Relaxed structures: Ia-3 Gd2O3(110) on P-4m2 InGaSb2(112) [zincblende (110)]

2 cells of Gd2O3(110) on 3 of InGaSb2(112), with [001] along [20-1]; the film is strained by +2.4% and +1.6% in the plane and −1.3% along its normal. The learned potential PET-MAD placed the film on the substrate, for up to three pairs of terminations. DFT then relaxed up to 6 Å on each side of the interface, with the rest of the substrate held and the rest of the film rigid, and the same atoms of each slab alone.

The interface (30 Ga, 80 Gd, 30 In, 120 O and 60 Sb atoms), relaxed in r2SCAN+rVV10:
320
Lattice="6.2857 8.9621 0 -12.5714 8.9621 0 0 0 53.76" pbc="T T F"
Sb -11.076 8.559 6.862
Sb -4.79 8.559 6.862
Sb 1.496 8.559 6.862
Sb -5.007 4.318 7.012
Sb 1.278 4.318 7.012
Sb -5.007 13.28 7.012
In -9.893 10.956 7.704
In -3.607 10.956 7.704
In 2.678 10.956 7.704
Ga -3.583 6.405 7.768
Ga 2.702 6.405 7.768
Ga -3.583 15.367 7.768
In -6.205 8.692 9.337
In 0.081 8.692 9.337
In -6.205 17.654 9.337
Ga 0.04 4.2 9.386
Sb -7.804 6.367 9.391
Sb -1.518 6.367 9.391
Ga -6.246 13.162 9.386
Ga 0.04 13.162 9.386
Sb -7.804 15.329 9.391
Sb -1.528 2.045 9.547
Sb -7.814 11.007 9.547
Sb -1.528 11.007 9.547
Sb -4.714 4.149 11.599
Sb 1.571 4.149 11.599
Sb -4.714 13.111 11.599
In -3.143 6.468 11.677
In 3.143 6.468 11.677
Ga -9.428 10.949 11.677
Ga -3.143 10.949 11.677
Ga 3.143 10.949 11.677
In -3.143 15.43 11.677
Sb -11 8.787 11.754
Sb -4.714 8.787 11.754
Sb 1.571 8.787 11.754
Sb -1.571 1.944 13.839
Sb -7.857 10.906 13.839
Sb -1.571 10.906 13.839
In 0 4.263 13.917
Ga -6.286 8.745 13.917
Ga 0 8.745 13.917
In -6.286 13.226 13.917
In 0 13.226 13.917
Ga -6.286 17.707 13.917
Sb -7.857 6.583 13.994
Sb -1.571 6.583 13.994
Sb -7.857 15.545 13.994
Sb -11 8.702 16.08
Sb -4.714 8.702 16.08
Sb 1.571 8.702 16.08
Sb -4.714 4.378 16.235
Sb 1.571 4.378 16.235
Ga -3.143 6.54 16.157
Ga 3.143 6.54 16.157
In -9.428 11.021 16.157
In -3.143 11.021 16.157
In 3.143 11.021 16.157
Sb -4.714 13.341 16.235
Ga -3.143 15.502 16.157
Sb -7.857 6.498 18.32
Sb -1.571 6.498 18.32
Sb -7.857 15.46 18.32
Ga 0 4.336 18.397
In -6.286 8.817 18.397
In 0 8.817 18.397
Ga -6.286 13.298 18.397
Ga 0 13.298 18.397
In -6.286 17.779 18.397
Sb -1.571 2.174 18.475
Sb -7.857 11.136 18.475
Sb -1.571 11.136 18.475
Sb -4.714 4.294 20.56
Sb 1.571 4.294 20.56
In -3.143 6.613 20.637
In 3.143 6.613 20.637
Ga -9.428 11.094 20.637
Ga -3.143 11.094 20.637
Ga 3.143 11.094 20.637
Sb -4.714 13.256 20.56
In -3.143 15.575 20.637
Sb -11 8.932 20.715
Sb -4.714 8.932 20.715
Sb 1.571 8.932 20.715
Sb -1.647 2.074 22.849
Ga 6.23 8.904 22.808
Sb -7.863 11.018 22.775
Sb -1.549 11.023 22.77
In -6.329 13.358 22.838
In -0.017 4.351 22.857
Sb -7.8 6.705 22.903
Sb -1.497 6.732 22.909
Ga -6.264 8.874 22.893
Ga 0.064 8.904 22.948
In 0.052 13.33 22.914
Sb 4.683 6.729 22.954
Sb -11.011 8.821 24.917
Ga -9.393 6.718 25.009
Ga -3.048 6.747 25.045
In -3.191 11.074 25.016
Sb -4.614 13.487 25.047
Sb 1.636 4.479 25.147
Ga 3.086 6.755 25.105
Sb -4.764 8.77 25.128
In -9.353 11.069 25.141
Sb -4.574 4.536 25.208
Sb 1.473 8.852 25.274
In 3.195 11.077 25.297
Ga -6.666 13.407 26.644
Ga -0.45 13.5 26.717
Ga -0.426 4.433 26.752
In 5.81 8.822 26.792
Sb -8.226 6.599 27.349
Sb 4.39 6.449 27.413
Sb -1.781 6.649 27.407
Sb -1.754 11.337 27.373
In -6.35 8.686 27.494
Sb -7.843 11.232 27.465
Sb -1.577 2.267 27.75
In -0.162 9.026 27.708
O -5.545 8.437 29.441
O 0.368 9.45 29.715
Gd -3.239 14.151 30.017
Gd -0.084 5.123 30.066
O -9.095 9.649 30.05
O -7.174 5.121 30.216
O 2.166 5.112 30.163
Gd -3.614 7.269 30.167
O 3.739 8.124 30.174
Gd -9.936 11.807 30.206
Gd -0.554 11.901 30.259
O -5.438 14.458 30.309
Gd -6.799 16.254 30.284
O 0.265 3.049 30.382
Gd 2.588 10.014 30.402
O -2.266 5.53 30.525
Gd -6.934 10.089 30.456
O 1.6 12.075 30.453
O -7.831 12.132 30.614
O -2.894 12.147 30.553
O -2.652 8.634 31.524
Gd 2.658 6.661 31.636
O -12.05 8.645 31.621
O 0.285 6.491 31.753
Gd -6.841 6.605 31.768
O -2.895 15.449 31.766
O -2.388 2.169 31.908
Gd -3.448 4.213 31.901
Gd -0.34 8.694 31.909
Gd -9.754 8.754 31.943
O -5.509 11.109 31.937
Gd -6.503 13.21 31.926
O -4.568 6.445 31.961
O -7.622 15.306 32.07
Gd -0.133 1.853 32.206
O -7.386 8.817 32.233
O 1.904 8.929 32.229
Gd -3.278 10.808 32.219
O -0.874 10.908 32.232
O -10.345 10.962 32.264
Gd -3.248 7.448 33.613
O -7.156 5.539 33.661
O 2.273 5.574 33.66
O -7.662 12.087 33.721
O 1.743 12.096 33.709
Gd -6.374 16.432 33.663
O -2.406 5.261 33.8
Gd -0.116 5.647 33.842
Gd 3.017 10.175 33.849
O -5.508 14.211 33.833
O 0.216 3.381 33.908
Gd -6.391 10.176 33.865
O -2.902 12.322 33.924
Gd -3.281 14.6 33.861
O -10.455 7.864 34.016
O -1.03 7.891 33.954
O -4.142 9.538 34.033
O 5.267 9.557 34.02
Gd -0.513 12.231 34.074
Gd -9.933 12.278 34.057
O -7.261 8.713 35.39
O 2.167 8.713 35.39
Gd -3.684 4.399 35.475
O -4.292 6.711 35.477
Gd -6.827 13.361 35.475
O -7.435 15.673 35.477
O -10.554 10.657 35.609
O -1.126 10.657 35.609
Gd -0.313 2.016 35.705
Gd -6.598 6.497 35.704
Gd 2.83 6.497 35.704
Gd -3.456 10.978 35.705
O -2.644 2.338 35.801
O -5.787 11.3 35.801
O 0.525 6.284 35.931
Gd -9.511 8.597 35.933
Gd -0.082 8.597 35.933
O -2.618 15.246 35.931
O -5.936 4.284 36.018
O -9.079 13.246 36.018
Gd -6.381 9.697 37.346
Gd 3.048 9.697 37.346
O 0.37 3.432 37.403
O -2.768 5.135 37.414
O -2.772 12.394 37.403
O -5.911 14.097 37.414
O -0.86 0.675 37.515
O -4.003 9.637 37.515
Gd -3.647 7.343 37.575
O -10.808 7.765 37.633
O -1.379 7.765 37.633
Gd -9.947 11.8 37.573
Gd -0.518 11.8 37.573
Gd -6.79 16.305 37.575
O -6.01 7.44 37.736
O 3.418 7.44 37.736
O -8.645 9.856 37.743
O 0.784 9.856 37.743
Gd -0.527 5.532 37.802
Gd -3.67 14.494 37.802
O -5.754 4.15 39.127
O -8.897 13.112 39.127
Gd -0.522 2.19 39.212
O -6.032 10.961 39.213
O 3.397 10.961 39.213
Gd -3.665 11.152 39.212
Gd -3.453 4.256 39.443
O -8.668 6.637 39.352
O 0.761 6.637 39.352
Gd -9.743 8.741 39.444
Gd -0.314 8.741 39.444
Gd -6.596 13.219 39.443
O -10.816 10.842 39.535
O -1.388 10.842 39.535
Gd -6.387 6.322 39.672
Gd 3.041 6.322 39.672
O -4.021 6.514 39.672
O -7.164 15.476 39.672
O -1.158 4.365 39.759
O -4.3 13.327 39.759
O -1.41 7.623 41.142
Gd -9.525 11.948 41.085
Gd -0.097 11.948 41.085
O -4.553 16.585 41.142
O -0.901 1.074 41.151
O -4.043 10.036 41.151
Gd -0.107 5.678 41.313
O -8.675 9.712 41.253
O 0.754 9.712 41.253
Gd -6.408 10.134 41.312
Gd 3.02 10.134 41.312
Gd -3.25 14.64 41.313
O -6.049 7.837 41.371
O 3.379 7.837 41.371
O -4.143 3.381 41.472
O 2.149 5.082 41.483
Gd -3.677 7.778 41.54
O -7.285 12.343 41.472
O -0.994 14.045 41.483
Gd -6.819 16.74 41.54
O -0.995 4.258 42.809
O -4.137 13.22 42.809
Gd -9.98 8.879 42.902
Gd -0.551 8.879 42.902
O -10.601 11.183 42.883
O -1.173 11.183 42.883
Gd -0.309 2.015 43.103
O -4.261 6.161 43.057
Gd -6.588 6.495 43.121
Gd 2.841 6.495 43.121
Gd -3.452 10.977 43.103
O -7.404 15.123 43.057
O -8.916 6.842 43.198
O 0.513 6.842 43.198
Gd -3.192 4.122 43.319
Gd -6.334 13.084 43.319
O -5.734 10.79 43.379
O 3.695 10.79 43.379
O -12.239 8.754 43.451
O -2.811 8.754 43.451
Gd -0.06 5.274 44.766
O -5.904 7.926 44.83
O 3.524 7.926 44.83
O -8.993 9.675 44.761
O 0.436 9.675 44.761
Gd -3.202 14.236 44.766
O -7.168 5.154 44.862
O 2.26 5.154 44.862
Gd -9.926 11.859 44.977
Gd -0.498 11.859 44.977
O 0.291 2.984 45.077
O -4.494 3.284 45.066
Gd -3.684 7.297 45.085
O -2.852 11.946 45.077
O -7.637 12.246 45.066
Gd -6.827 16.26 45.085
O -2.36 5.366 45.165
O -5.502 14.329 45.165
Gd -6.721 10.049 45.35
Gd 2.708 10.049 45.35
O -9.13 6.626 46.429
O 0.298 6.626 46.429
O -12.057 8.71 46.423
O -2.628 8.71 46.423
Gd -6.844 6.788 46.489
Gd 2.585 6.788 46.489
Gd -3.445 4.276 46.63
Gd -9.66 8.797 46.634
Gd -0.231 8.797 46.634
Gd -6.588 13.238 46.63
O -2.223 2.355 46.716
O -5.366 11.317 46.716
Gd -0.01 1.766 46.802
O -4.736 6.032 46.765
Gd -3.153 10.728 46.802
O -7.878 14.995 46.765
O -10.408 10.967 46.944
O -0.98 10.967 46.944
O -7.496 8.819 47.016
O 1.933 8.819 47.016

The strained slab of Ia-3 Gd2O3(110) alone (80 Gd and 120 O atoms), relaxed in r2SCAN+rVV10:
200
Lattice="6.2857 8.9621 0 -12.5714 8.9621 0 0 0 30.24" pbc="T T F"
O -9.137 9.655 6.549
O 0.292 9.655 6.549
Gd -0.071 5.113 6.63
O -5.728 8.094 6.629
O 3.701 8.094 6.629
Gd -3.214 14.075 6.63
O 2.168 5.101 6.707
O -0.975 14.063 6.707
O -2.3 5.519 6.826
Gd -3.693 7.291 6.832
Gd -9.933 11.79 6.83
Gd -0.504 11.79 6.83
O -5.443 14.481 6.825
Gd -6.835 16.253 6.832
O 0.249 3.042 6.925
O -2.894 12.004 6.925
Gd -6.947 9.971 6.991
Gd 2.482 9.971 6.991
O -7.79 12.115 6.988
O 1.638 12.115 6.988
Gd -6.786 6.658 8.194
Gd 2.643 6.658 8.194
O -12.093 8.638 8.158
O -2.665 8.638 8.158
O 0.251 6.47 8.307
O -2.892 15.432 8.307
Gd -3.401 4.216 8.425
Gd -6.544 13.178 8.425
O -2.391 2.141 8.456
Gd -9.775 8.729 8.484
Gd -0.347 8.729 8.484
O -5.533 11.103 8.456
O -4.502 6.344 8.594
O -7.645 15.306 8.594
Gd -0.156 1.846 8.766
O -7.498 8.87 8.829
O 1.931 8.87 8.829
Gd -3.299 10.808 8.766
O -10.342 10.954 8.827
O -0.913 10.954 8.827
O -7.15 5.575 10.209
O 2.278 5.575 10.209
Gd -3.234 7.456 10.207
O -7.675 12.111 10.24
O 1.753 12.111 10.24
Gd -6.377 16.419 10.207
O -2.375 5.251 10.351
Gd -0.117 5.657 10.415
Gd -6.406 10.187 10.411
Gd 3.022 10.187 10.411
O -5.518 14.213 10.351
Gd -3.259 14.619 10.415
O 0.221 3.381 10.453
O -2.922 12.343 10.453
O -10.465 7.876 10.558
O -1.037 7.876 10.558
O -4.155 9.559 10.58
O 5.274 9.559 10.58
Gd -9.938 12.285 10.625
Gd -0.51 12.285 10.625
O -7.257 8.726 11.944
O 2.172 8.726 11.944
Gd -3.68 4.412 12.029
O -4.288 6.724 12.03
Gd -6.822 13.374 12.029
O -7.431 15.686 12.03
O -10.55 10.67 12.163
O -1.121 10.67 12.163
Gd -0.309 2.029 12.258
Gd -6.593 6.51 12.258
Gd 2.835 6.51 12.258
Gd -3.452 10.991 12.258
O -2.639 2.351 12.354
O -5.782 11.313 12.354
O 0.53 6.297 12.485
Gd -9.506 8.61 12.487
Gd -0.078 8.61 12.487
O -2.613 15.259 12.485
O -5.931 4.297 12.572
O -9.074 13.259 12.572
Gd -6.376 9.71 13.899
Gd 3.053 9.71 13.899
O 0.375 3.445 13.957
O -2.764 5.148 13.968
O -2.768 12.407 13.957
O -5.907 14.11 13.968
O -0.855 0.688 14.069
Gd -3.642 7.356 14.128
O -3.998 9.65 14.069
Gd -9.942 11.813 14.127
Gd -0.514 11.813 14.127
Gd -6.785 16.318 14.128
O -10.803 7.778 14.186
O -1.374 7.778 14.186
O -6.006 7.453 14.289
O 3.423 7.453 14.289
O -8.64 9.869 14.297
O 0.788 9.869 14.297
Gd -0.523 5.545 14.355
Gd -3.666 14.507 14.355
O -5.749 4.163 15.681
O -8.892 13.125 15.681
Gd -0.518 2.203 15.766
O -6.027 10.974 15.766
O 3.402 10.974 15.766
Gd -3.661 11.165 15.766
O -8.663 6.65 15.906
O 0.765 6.65 15.906
Gd -3.449 4.269 15.996
Gd -9.738 8.754 15.997
Gd -0.31 8.754 15.997
Gd -6.592 13.232 15.996
O -10.812 10.855 16.089
O -1.383 10.855 16.089
Gd -6.383 6.335 16.226
Gd 3.046 6.335 16.226
O -4.017 6.527 16.226
O -7.159 15.489 16.226
O -1.153 4.378 16.312
O -4.296 13.34 16.312
Gd -9.521 11.961 17.638
Gd -0.092 11.961 17.638
O -0.896 1.087 17.705
O -1.405 7.636 17.695
O -4.039 10.049 17.705
O -4.548 16.598 17.695
O -8.67 9.725 17.806
O 0.758 9.725 17.806
Gd -0.103 5.691 17.866
O -6.045 7.85 17.924
O 3.384 7.85 17.924
Gd -6.404 10.147 17.865
Gd 3.025 10.147 17.865
Gd -3.246 14.653 17.866
O -4.138 3.394 18.026
O 2.153 5.096 18.036
O -7.281 12.356 18.026
O -0.989 14.058 18.036
Gd -3.672 7.791 18.093
Gd -6.815 16.753 18.093
O -0.99 4.271 19.363
O -10.597 11.196 19.437
O -1.168 11.196 19.437
O -4.133 13.233 19.363
Gd -9.975 8.892 19.455
Gd -0.546 8.892 19.455
O -4.256 6.174 19.61
O -7.399 15.136 19.61
Gd -0.305 2.028 19.657
Gd -6.583 6.508 19.674
Gd 2.845 6.508 19.674
Gd -3.447 10.99 19.657
O -8.911 6.855 19.752
O 0.517 6.855 19.752
Gd -3.187 4.135 19.873
O -5.729 10.803 19.933
O 3.699 10.803 19.933
Gd -6.33 13.097 19.873
O -12.235 8.767 20.005
O -2.806 8.767 20.005
Gd -0.055 5.287 21.32
O -8.988 9.688 21.315
O 0.44 9.688 21.315
Gd -3.198 14.249 21.32
O -7.164 5.167 21.416
O 2.265 5.168 21.416
O -5.9 7.939 21.383
O 3.529 7.939 21.383
Gd -9.921 11.872 21.531
Gd -0.493 11.872 21.531
O 0.295 2.997 21.631
O -4.489 3.297 21.62
Gd -3.68 7.311 21.638
O -2.848 11.959 21.631
O -7.632 12.259 21.62
Gd -6.823 16.273 21.638
O -2.355 5.38 21.718
O -5.498 14.341 21.718
Gd -6.716 10.062 21.903
Gd 2.712 10.062 21.903
O -9.126 6.639 22.982
O 0.303 6.639 22.982
Gd -6.839 6.801 23.042
Gd 2.59 6.801 23.042
O -12.052 8.723 22.977
O -2.624 8.723 22.977
Gd -3.44 4.289 23.184
Gd -9.655 8.81 23.188
Gd -0.226 8.81 23.188
Gd -6.583 13.251 23.184
O -2.218 2.368 23.27
O -4.731 6.045 23.319
O -5.361 11.33 23.27
O -7.874 15.008 23.319
Gd -0.005 1.779 23.356
Gd -3.148 10.741 23.356
O -10.404 10.98 23.498
O -0.975 10.98 23.498
O -7.491 8.832 23.57
O 1.937 8.832 23.57

The strained slab of Ia-3 Gd2O3(110) alone (80 Gd and 120 O atoms), relaxed in r2SCAN+rVV10:
200
Lattice="6.2857 8.9621 0 -12.5714 8.9621 0 0 0 30.24" pbc="T T F"
O -8.759 11.256 6.54
O 0.669 11.256 6.54
O 0.797 4.311 6.612
O -2.346 13.273 6.612
Gd 0.292 6.475 6.743
Gd -2.851 15.437 6.743
O -5.263 9.54 6.802
O 4.166 9.54 6.802
O -10.363 8.41 6.888
O -0.934 8.41 6.888
Gd -3.164 8.909 6.941
Gd -9.46 13.323 6.922
Gd -0.031 13.323 6.922
Gd -6.307 17.872 6.941
O -4.085 4.611 7.127
Gd -6.612 11.323 7.083
Gd 2.816 11.323 7.083
O -7.228 13.573 7.127
O -7.069 6.65 7.195
O 2.36 6.65 7.195
Gd -9.645 10.118 8.258
Gd -0.216 10.118 8.258
O -3.832 7.54 8.446
O -6.975 16.503 8.446
O 0.549 1.274 8.535
O -0.695 5.798 8.528
Gd -6.084 8.147 8.54
Gd 3.344 8.147 8.54
O -2.593 10.236 8.535
O -3.837 14.76 8.528
Gd 0.159 3.588 8.631
Gd -2.984 12.55 8.631
O -2.094 3.21 8.749
O -5.237 12.172 8.749
O -7.385 10.064 8.771
O 2.044 10.064 8.77
O -10.041 12.407 8.825
O -0.612 12.407 8.825
Gd -2.97 5.382 8.858
Gd -6.113 14.344 8.858
O -7.12 6.816 10.195
O 2.309 6.816 10.195
Gd -2.929 8.75 10.316
O -9.996 8.943 10.266
O -0.567 8.943 10.266
Gd -6.072 17.712 10.316
O -4.236 4.305 10.438
O -7.379 13.267 10.438
Gd 0.005 6.702 10.534
Gd -6.289 11.172 10.522
Gd 3.139 11.172 10.522
Gd -3.138 15.665 10.534
O -5.211 9.084 10.581
O 4.217 9.084 10.581
O 0.563 4.448 10.743
Gd -6.503 4.637 10.74
Gd 2.925 4.637 10.74
O -2.58 13.41 10.743
O -2.33 6.616 10.83
O -5.473 15.578 10.83
Gd -6.503 7.974 12.145
Gd 2.925 7.974 12.145
O 0.586 0.924 12.211
O -2.047 3.337 12.202
O -2.557 9.886 12.211
O -5.19 12.3 12.202
O -7.354 10.21 12.313
O 2.075 10.21 12.313
Gd -3.35 5.282 12.373
Gd -9.62 9.789 12.372
Gd -0.192 9.789 12.372
O -9.979 12.085 12.431
O -0.551 12.085 12.431
Gd -6.492 14.244 12.373
O -5.606 5.878 12.543
O 3.822 5.878 12.543
O -8.743 7.579 12.532
O 0.685 7.579 12.532
Gd 0.219 3.182 12.6
Gd -2.923 12.144 12.6
O -2.482 6.728 13.928
O -5.624 15.691 13.928
Gd -2.916 2.08 14.013
O -5.45 8.73 14.014
O 3.978 8.73 14.014
Gd -6.059 11.042 14.013
O 0.811 4.784 14.147
O -2.331 13.746 14.147
Gd -3.145 8.944 14.241
Gd -9.43 13.425 14.242
Gd -0.001 13.425 14.242
Gd -6.288 17.906 14.241
O -3.956 4.141 14.338
O -7.099 13.103 14.338
Gd -0.232 6.844 14.471
O -10.268 9.157 14.469
O -0.839 9.157 14.469
Gd -3.375 15.806 14.471
O -0.664 2.195 14.556
O -3.807 11.157 14.556
Gd -3.362 5.744 15.883
O -10.113 12.009 15.941
O -0.685 12.009 15.941
Gd -6.505 14.707 15.883
O -6.974 10.306 15.952
O 2.454 10.306 15.952
Gd 0.204 3.641 16.111
O -5.74 5.804 16.053
O 3.688 5.804 16.053
Gd -6.096 8.098 16.112
Gd 3.333 8.098 16.112
Gd -2.939 12.603 16.111
O -8.364 7.676 16.17
O 1.065 7.676 16.17
O -1.098 5.585 16.28
O -3.732 8.001 16.273
Gd -9.215 9.909 16.339
Gd 0.213 9.909 16.339
O -4.241 14.547 16.28
O -6.875 16.963 16.273
O -0.846 2.329 17.665
O -3.989 11.291 17.665
Gd -9.22 13.251 17.75
Gd 0.208 13.251 17.75
O -3.711 4.48 17.75
O -6.854 13.442 17.75
O -10.504 8.804 17.89
O -1.075 8.804 17.89
Gd 0 6.7 17.981
Gd -6.289 11.185 17.98
Gd 3.139 11.185 17.98
Gd -3.143 15.663 17.981
O 1.074 4.599 18.073
O -2.069 13.561 18.073
Gd -0.213 0.157 18.21
O -5.722 8.927 18.21
O 3.707 8.927 18.21
Gd -3.356 9.119 18.21
O -8.585 11.076 18.296
O 0.843 11.076 18.296
Gd -0.227 3.474 19.569
O -5.713 5.456 19.626
O 3.716 5.456 19.626
O -8.315 7.827 19.616
O 1.114 7.827 19.616
Gd -3.37 12.437 19.569
O -1.097 5.742 19.735
O -4.24 14.704 19.735
Gd -3.331 5.316 19.773
O -3.692 7.581 19.848
Gd -9.66 9.767 19.788
Gd -0.232 9.767 19.788
Gd -6.474 14.278 19.773
O -6.835 16.543 19.848
O 0.682 1.381 19.949
O -2.461 10.343 19.949
O -2.46 3.075 19.984
Gd -6.045 7.657 19.98
Gd 3.384 7.657 19.98
O -5.603 12.037 19.984
O 0.881 4.322 21.318
O -8.807 11.267 21.328
O 0.621 11.267 21.328
O -2.262 13.284 21.318
Gd -9.203 6.62 21.416
Gd 0.226 6.62 21.416
O -5.428 9.274 21.549
O 4 9.274 21.549
Gd -6.288 4.505 21.686
Gd 3.14 4.505 21.686
O -10.225 8.636 21.713
O -0.797 8.636 21.713
Gd -12.504 8.925 21.742
Gd -3.076 8.925 21.742
O -3.991 4.682 21.845
O -7.134 13.644 21.845
O -6.953 6.738 22.011
O 2.476 6.738 22.011
Gd -6.494 11.325 21.969
Gd 2.935 11.325 21.969
O 0.635 1.505 23.135
Gd -9.652 10.397 23.145
Gd -0.223 10.397 23.145
O -2.508 10.467 23.135
O -0.734 5.816 23.211
O -3.876 14.778 23.211
Gd 0.224 3.622 23.282
O -3.935 7.42 23.311
Gd -6.048 8.195 23.283
Gd 3.38 8.195 23.283
Gd -2.919 12.585 23.282
O -7.078 16.382 23.311
O -2.06 3.363 23.416
O -5.203 12.325 23.416
Gd -2.788 5.463 23.456
O -7.495 9.819 23.494
O 1.934 9.819 23.494
Gd -5.931 14.425 23.456
O 2.474 3.583 23.573
O -0.669 12.545 23.573
